Relaxed structures from a DFT study of interstitial H next to interstitial H in ZrO2 (P21/c)

They can include metastable forms, forms that only their symmetry keeps from distorting, and reference structures, such as a clean host or a free molecule. Many lattices were held, and may come from another functional. Learned potentials proposed many of the starting structures, and made any amorphous part.

A supercell with the defect (2 H, 48 O and 24 Zr atoms), relaxed in r2SCAN:
74
Lattice="-6.0151 5.2249 5.2704 -6.0151 -5.2249 5.2704 3.43 0 10.5114" pbc="T T T"
O -3.492 0.918 3.403
Zr -1.764 -0.209 3.712
Zr -4.675 -2.85 4.148
Zr -4.694 2.405 4.17
O -2.885 -1.886 4.35
O -1.04 1.319 5.123
O -5.755 -1.268 5.387
O -0.634 -1.259 5.376
H -2.994 -0.286 5.36
O -5.779 3.961 5.38
H -2.782 0.419 5.46
O -3.926 -3.509 6.062
O -3.97 1.792 6.125
Zr -2.195 -2.433 6.364
Zr -2.189 2.862 6.377
Zr -5.14 0.219 6.833
Zr 0.051 0.225 6.771
O -3.475 -1.002 7.174
O -1.55 1.33 7.746
O -6.683 -3.886 7.772
O -6.702 1.34 7.795
O -6.224 -1.342 8.024
O -1.061 -1.347 7.997
O -6.196 3.878 8.011
O -4.346 -4.333 8.702
O -9.542 0.814 8.724
O -4.359 0.88 8.717
O 0.786 0.87 8.695
Zr -7.792 -0.224 9.014
Zr -2.628 -0.236 8.996
Zr 2.524 -0.218 8.983
Zr -5.523 -2.819 9.423
Zr -5.551 2.397 9.43
O -8.963 -1.75 9.73
O -3.819 3.494 9.712
O -3.817 -1.712 9.763
O -7.112 1.26 10.423
O -1.967 1.27 10.398
O -1.472 -1.267 10.631
O -6.633 -1.255 10.656
O -4.763 -3.492 11.348
O -4.792 1.744 11.345
O 0.365 1.742 11.313
Zr -3.046 -2.389 11.636
Zr -3.058 2.831 11.625
Zr -0.825 0.231 12.035
Zr -11.132 0.218 12.06
Zr -5.96 0.217 12.061
O 0.918 -0.854 12.314
O -4.245 4.347 12.34
O -9.387 -0.856 12.354
O -4.238 -0.876 12.358
O -2.394 -3.886 13.033
O -7.544 1.339 13.041
O -2.408 1.341 13.035
O -7.067 -1.347 13.282
O -1.9 -1.341 13.268
O -1.92 3.874 13.265
O -5.22 0.871 13.984
Zr -8.645 -0.216 14.272
Zr -3.481 -0.22 14.263
Zr -6.404 -2.836 14.681
Zr -6.402 2.396 14.685
O -4.667 -1.743 14.967
O -4.67 3.482 14.969
O -2.835 -3.96 15.661
O -7.976 1.271 15.67
O -2.831 1.266 15.675
O -7.5 -1.272 15.906
O -5.657 1.748 16.615
Zr -3.917 -2.397 16.878
Zr -3.925 2.836 16.89
Zr -6.832 0.209 17.311
O -5.102 -0.879 17.592

A supercell with the defect (2 H, 48 O and 24 Zr atoms), relaxed in HSE06:
74
Lattice="-6.0151 5.2249 5.2704 -6.0151 -5.2249 5.2704 3.43 0 10.5114" pbc="T T T"
O -3.483 0.929 3.392
Zr -1.766 -0.213 3.711
Zr -4.674 -2.853 4.151
Zr -4.689 2.403 4.171
O -2.901 -1.871 4.374
O -1.031 1.319 5.118
O -5.771 -1.269 5.394
O -0.644 -1.263 5.382
H -2.976 -0.282 5.362
H -2.77 0.43 5.449
O -5.791 3.96 5.387
O -3.918 -3.525 6.048
O -3.962 1.782 6.107
Zr -2.199 -2.434 6.361
Zr -2.194 2.869 6.378
Zr -5.135 0.221 6.83
Zr 0.05 0.226 6.772
O -3.472 -1.001 7.174
O -1.538 1.332 7.74
O -6.673 -3.889 7.766
O -6.69 1.338 7.787
O -6.232 -1.341 8.03
O -1.073 -1.347 8.006
O -6.206 3.877 8.017
O -4.337 -4.318 8.685
O -9.529 0.834 8.703
O -4.35 0.894 8.696
O 0.797 0.89 8.674
Zr -7.795 -0.226 9.01
Zr -2.633 -0.238 8.993
Zr 2.518 -0.22 8.981
Zr -5.52 -2.824 9.425
Zr -5.545 2.394 9.431
O -8.974 -1.729 9.749
O -3.829 3.51 9.731
O -3.828 -1.697 9.776
O -7.101 1.263 10.416
O -1.955 1.269 10.391
O -1.487 -1.27 10.64
O -6.646 -1.254 10.664
O -4.752 -3.512 11.326
O -4.779 1.724 11.324
O 0.376 1.722 11.297
Zr -3.054 -2.389 11.635
Zr -3.062 2.833 11.625
Zr -0.821 0.23 12.038
Zr -11.129 0.22 12.062
Zr -5.956 0.221 12.062
O 0.906 -0.875 12.337
O -9.398 -0.871 12.375
O -4.252 -0.896 12.377
O -4.258 4.328 12.36
O -2.384 -3.888 13.025
O -7.533 1.337 13.035
O -2.395 1.339 13.027
O -7.079 -1.345 13.291
O -1.916 -1.342 13.276
O -1.933 3.876 13.273
O -5.208 0.891 13.962
Zr -8.648 -0.217 14.274
Zr -3.487 -0.222 14.261
Zr -6.401 -2.839 14.684
Zr -6.4 2.394 14.688
O -4.681 -1.724 14.989
O -4.684 3.502 14.991
O -2.824 -3.959 15.655
O -7.964 1.272 15.664
O -2.82 1.268 15.665
O -7.512 -1.273 15.915
O -5.645 1.728 16.594
Zr -3.92 -2.395 16.877
Zr -3.926 2.837 16.887
Zr -6.828 0.212 17.312
O -5.114 -0.898 17.613

A supercell with the defect (2 H, 48 O and 24 Zr atoms), relaxed in PBEsol:
74
Lattice="-6.0151 5.2249 5.2704 -6.0151 -5.2249 5.2704 3.43 0 10.5114" pbc="T T T"
O -3.49 0.925 3.399
Zr -1.772 -0.214 3.719
Zr -4.679 -2.859 4.151
Zr -4.699 2.401 4.169
O -2.893 -1.886 4.361
O -1.036 1.321 5.127
O -5.762 -1.269 5.388
O -0.637 -1.26 5.379
H -2.948 -0.297 5.387
H -2.815 0.465 5.414
O -5.782 3.96 5.383
O -3.924 -3.514 6.061
O -3.956 1.779 6.11
Zr -2.193 -2.43 6.363
Zr -2.181 2.869 6.376
Zr -5.143 0.226 6.831
Zr 0.047 0.232 6.771
O -3.47 -0.992 7.163
O -1.545 1.334 7.748
O -6.682 -3.885 7.775
O -6.7 1.341 7.794
O -6.224 -1.343 8.024
O -1.065 -1.35 7.999
O -6.201 3.876 8.014
O -4.34 -4.331 8.696
O -9.535 0.82 8.717
O -4.353 0.886 8.706
O 0.793 0.877 8.688
Zr -7.79 -0.232 9.012
Zr -2.625 -0.241 8.993
Zr 2.523 -0.225 8.982
Zr -5.522 -2.828 9.423
Zr -5.554 2.391 9.429
O -8.969 -1.742 9.737
O -3.826 3.499 9.719
O -3.82 -1.708 9.762
O -7.11 1.259 10.422
O -1.966 1.269 10.398
O -1.475 -1.267 10.632
O -6.634 -1.253 10.656
O -4.755 -3.498 11.34
O -4.786 1.737 11.336
O 0.37 1.734 11.308
Zr -3.042 -2.382 11.636
Zr -3.059 2.839 11.624
Zr -0.831 0.238 12.036
Zr -11.137 0.222 12.064
Zr -5.959 0.224 12.062
O 0.905 -0.863 12.327
O -4.254 4.34 12.348
O -9.395 -0.866 12.362
O -4.243 -0.883 12.364
O -2.392 -3.886 13.033
O -7.54 1.337 13.041
O -2.407 1.342 13.034
O -7.067 -1.347 13.283
O -1.904 -1.342 13.27
O -1.925 3.875 13.265
O -5.211 0.877 13.976
Zr -8.642 -0.224 14.271
Zr -3.477 -0.229 14.264
Zr -6.406 -2.843 14.682
Zr -6.403 2.387 14.687
O -4.674 -1.738 14.974
O -4.678 3.489 14.979
O -2.833 -3.963 15.662
O -7.972 1.27 15.67
O -2.827 1.266 15.675
O -7.503 -1.272 15.907
O -5.651 1.74 16.607
Zr -3.915 -2.392 16.879
Zr -3.925 2.845 16.892
Zr -6.834 0.216 17.313
O -5.108 -0.887 17.6

A supercell with the defect (2 H, 48 O and 24 Zr atoms), relaxed in RPBE:
74
Lattice="-6.0151 5.2249 5.2704 -6.0151 -5.2249 5.2704 3.43 0 10.5114" pbc="T T T"
O -3.503 0.904 3.411
Zr -1.763 -0.209 3.71
Zr -4.677 -2.851 4.149
Zr -4.698 2.401 4.168
O -2.873 -1.9 4.324
O -1.049 1.316 5.128
O -5.743 -1.266 5.382
O -0.624 -1.254 5.371
H -2.997 -0.293 5.355
H -2.795 0.423 5.447
O -5.765 3.963 5.376
O -3.937 -3.487 6.083
O -3.974 1.8 6.143
Zr -2.189 -2.428 6.364
Zr -2.185 2.862 6.374
Zr -5.143 0.22 6.836
Zr 0.048 0.228 6.773
O -3.47 -0.994 7.167
O -6.692 -3.881 7.777
O -6.713 1.343 7.801
O -1.563 1.332 7.753
O -1.048 -1.351 7.991
O -6.215 -1.347 8.021
O -6.185 3.875 8.007
O -4.36 -4.359 8.73
O -9.558 0.789 8.75
O 0.767 0.836 8.727
O -4.374 0.858 8.745
Zr -7.791 -0.227 9.013
Zr -2.625 -0.24 8.998
Zr 2.527 -0.221 8.984
Zr -5.525 -2.822 9.424
Zr -5.554 2.396 9.431
O -8.948 -1.775 9.705
O -3.801 -1.738 9.744
O -3.804 3.469 9.687
O -7.124 1.256 10.428
O -1.981 1.268 10.405
O -6.621 -1.251 10.65
O -1.459 -1.264 10.624
O 0.348 1.772 11.337
O -4.783 -3.46 11.383
O -4.813 1.777 11.377
Zr -3.044 -2.385 11.64
Zr -3.056 2.835 11.625
Zr -0.828 0.236 12.032
Zr -11.133 0.221 12.06
Zr -5.963 0.221 12.062
O -9.373 -0.837 12.329
O -4.219 -0.843 12.329
O 0.935 -0.827 12.283
O -4.225 4.378 12.312
O -2.407 -3.882 13.042
O -7.557 1.343 13.048
O -2.423 1.345 13.042
O -7.053 -1.351 13.274
O -1.887 -1.341 13.263
O -1.907 3.871 13.258
O -5.241 0.839 14.015
Zr -8.64 -0.22 14.272
Zr -3.479 -0.222 14.263
Zr -6.406 -2.84 14.68
Zr -6.405 2.393 14.687
O -4.647 -1.775 14.934
O -4.649 3.449 14.939
O -2.846 -3.964 15.668
O -7.989 1.268 15.678
O -2.841 1.263 15.682
O -7.487 -1.268 15.898
O -5.675 1.777 16.643
Zr -3.914 -2.394 16.877
Zr -3.922 2.838 16.89
Zr -6.836 0.214 17.311
O -5.084 -0.848 17.561
